Relaxed surfaces of Sr3Sn2O5S2 (I4/mmm)

Miller indices refer to the conventional cell with roughly a = 4.2 Å, c = 22.6 Å. A slab's termination, or an adsorbate's site, needn't be the most stable one. Unless it was free, the lattice is the bulk crystal's, which may come from another functional.

A (001) slab (5 O, 2 S, 2 Sn and 3 Sr atoms), relaxed in r2SCAN+rVV10:
12
Lattice="4.1297 0 0 0 4.1297 0 0 0 24.4163" pbc="T T F"
S 0 0 7.687
Sr 2.065 2.065 8.377
Sn 0 0 10.189
O 2.065 0 10.247
O 0 2.065 10.247
O 0 0 12.208
Sr 2.065 2.065 12.208
Sn 0 0 14.227
O 2.065 0 14.169
O 0 2.065 14.169
Sr 2.065 2.065 16.04
S 0 0 16.729
